Relaxed surfaces of VNb2C2 (C2/c)

Miller indices refer to the conventional cell with roughly a = 5.3 Å, b = 9.3 Å, c = 5.3 Å, beta = 109.0°. A slab's termination, or an adsorbate's site, needn't be the most stable one. Unless it was free, the lattice is the bulk crystal's, which may come from another functional.

A (10-1) slab (16 C, 16 Nb and 8 V atoms), relaxed in r2SCAN:
40
Lattice="6.14 0 0 0 9.3608 0 0 0 21.3375" pbc="T T F"
C 0.751 0.731 7.304
C 3.821 3.949 7.304
C 3.867 0.75 7.406
C 0.797 3.931 7.406
Nb 5.387 5.34 7.54
Nb 2.317 8.701 7.54
Nb 2.307 2.312 7.607
Nb 5.377 2.368 7.607
V 2.299 5.161 7.648
V 5.369 8.88 7.648
C 2.281 5.417 9.55
C 5.351 8.624 9.55
V 3.831 0.634 9.649
Nb 0.782 0.753 9.626
Nb 3.852 3.927 9.626
V 0.761 4.046 9.649
C 5.405 5.428 9.638
Nb 0.773 7.034 9.614
Nb 3.843 7.008 9.614
C 2.335 8.614 9.638
C 3.813 0.747 11.7
Nb 5.375 2.327 11.724
Nb 2.305 2.353 11.724
C 0.743 3.933 11.7
V 5.387 5.314 11.688
Nb 2.296 5.433 11.712
Nb 5.366 8.608 11.712
V 2.317 8.727 11.688
C 0.797 0.737 11.788
C 3.867 3.943 11.788
V 0.779 0.481 13.69
V 3.849 4.2 13.69
Nb 0.77 6.993 13.73
Nb 3.84 7.048 13.73
Nb 3.831 0.66 13.798
Nb 0.761 4.02 13.798
C 5.351 5.43 13.932
C 2.281 8.611 13.932
C 2.327 5.412 14.033
C 5.397 8.629 14.033

A (10-1) slab with O added as an adsorbate (16 C, 16 Nb, 1 O and 8 V atoms), relaxed in r2SCAN with the first 20 atoms held:
41
Lattice="6.14 0 0 0 9.3608 0 0 0 21.3375" pbc="T T F"
C 0.751 0.731 6.054
C 3.821 3.949 6.054
C 3.867 0.75 6.156
C 0.797 3.931 6.156
Nb 5.387 5.34 6.29
Nb 2.317 8.701 6.29
Nb 2.307 2.312 6.357
Nb 5.377 2.368 6.357
V 2.299 5.161 6.398
V 5.369 8.88 6.398
C 2.281 5.417 8.3
C 5.351 8.624 8.3
V 3.831 0.634 8.399
Nb 0.782 0.753 8.376
Nb 3.852 3.927 8.376
V 0.761 4.046 8.399
C 5.405 5.428 8.388
Nb 0.773 7.034 8.364
Nb 3.843 7.008 8.364
C 2.335 8.614 8.388
C 3.82 0.745 10.45
Nb 2.306 2.344 10.409
C 0.745 3.929 10.443
V 5.388 5.321 10.43
V 2.32 8.731 10.444
Nb 5.376 2.328 10.466
C 3.869 3.941 10.545
Nb 2.301 5.419 10.464
Nb 5.372 8.607 10.453
C 0.801 0.733 10.551
Nb 0.79 6.992 12.446
V 0.762 0.515 12.468
Nb 3.878 0.691 12.535
Nb 0.72 3.985 12.525
V 3.893 4.142 12.458
Nb 3.831 7.04 12.454
C 5.364 5.44 12.634
O 5.352 2.361 12.685
C 2.271 8.638 12.669
C 2.353 5.365 12.767
C 5.397 8.607 12.752

A (10-1) slab (16 C, 16 Nb and 8 V atoms), relaxed in HSE06+D4 with the first 20 atoms held:
40
Lattice="6.14 0 0 0 9.3608 0 0 0 21.3375" pbc="T T F"
C 0.751 0.731 6.054
C 3.821 3.949 6.054
C 3.867 0.75 6.156
C 0.797 3.931 6.156
Nb 5.387 5.34 6.29
Nb 2.317 8.701 6.29
Nb 2.307 2.312 6.357
Nb 5.377 2.368 6.357
V 2.299 5.161 6.398
V 5.369 8.88 6.398
C 2.281 5.417 8.3
C 5.351 8.624 8.3
V 3.831 0.634 8.399
Nb 0.782 0.753 8.376
Nb 3.852 3.927 8.376
V 0.761 4.046 8.399
C 5.405 5.428 8.388
Nb 0.773 7.034 8.364
Nb 3.843 7.008 8.364
C 2.335 8.614 8.388
C 3.807 0.763 10.4
C 0.737 3.918 10.4
V 5.386 5.288 10.383
Nb 2.295 5.406 10.414
Nb 5.365 8.636 10.414
V 2.316 8.753 10.383
C 0.798 0.755 10.505
Nb 5.372 2.32 10.459
Nb 2.302 2.361 10.459
C 3.868 3.925 10.505
Nb 0.765 6.979 12.332
Nb 3.835 7.062 12.332
V 0.776 0.447 12.362
V 3.846 4.234 12.362
Nb 3.825 0.632 12.467
Nb 0.755 4.049 12.467
C 5.34 5.448 12.58
C 2.27 8.593 12.58
C 2.326 5.429 12.695
C 5.396 8.612 12.695

A (10-1) slab with O added as an adsorbate (16 C, 16 Nb, 1 O and 8 V atoms), relaxed in HSE06+D4 with the first 20 atoms held:
41
Lattice="6.14 0 0 0 9.3608 0 0 0 21.3375" pbc="T T F"
C 0.751 0.731 6.054
C 3.821 3.949 6.054
C 3.867 0.75 6.156
C 0.797 3.931 6.156
Nb 5.387 5.34 6.29
Nb 2.317 8.701 6.29
Nb 2.307 2.312 6.357
Nb 5.377 2.368 6.357
V 2.299 5.161 6.398
V 5.369 8.88 6.398
C 2.281 5.417 8.3
C 5.351 8.624 8.3
V 3.831 0.634 8.399
Nb 0.782 0.753 8.376
Nb 3.852 3.927 8.376
V 0.761 4.046 8.399
C 5.405 5.428 8.388
Nb 0.773 7.034 8.364
Nb 3.843 7.008 8.364
C 2.335 8.614 8.388
C 3.813 0.759 10.404
Nb 2.297 2.345 10.393
Nb 5.367 2.323 10.446
C 0.732 3.91 10.395
V 5.384 5.285 10.377
Nb 2.289 5.385 10.418
Nb 5.374 8.64 10.409
V 2.324 8.76 10.393
C 0.802 0.749 10.521
C 3.863 3.925 10.512
Nb 0.786 6.974 12.311
Nb 3.825 7.046 12.316
V 0.775 0.474 12.4
V 3.886 4.16 12.388
Nb 3.883 0.685 12.467
Nb 0.699 3.989 12.456
C 5.349 5.447 12.537
O 5.301 2.388 12.641
C 2.267 8.62 12.568
C 2.353 5.363 12.679
C 5.395 8.598 12.666
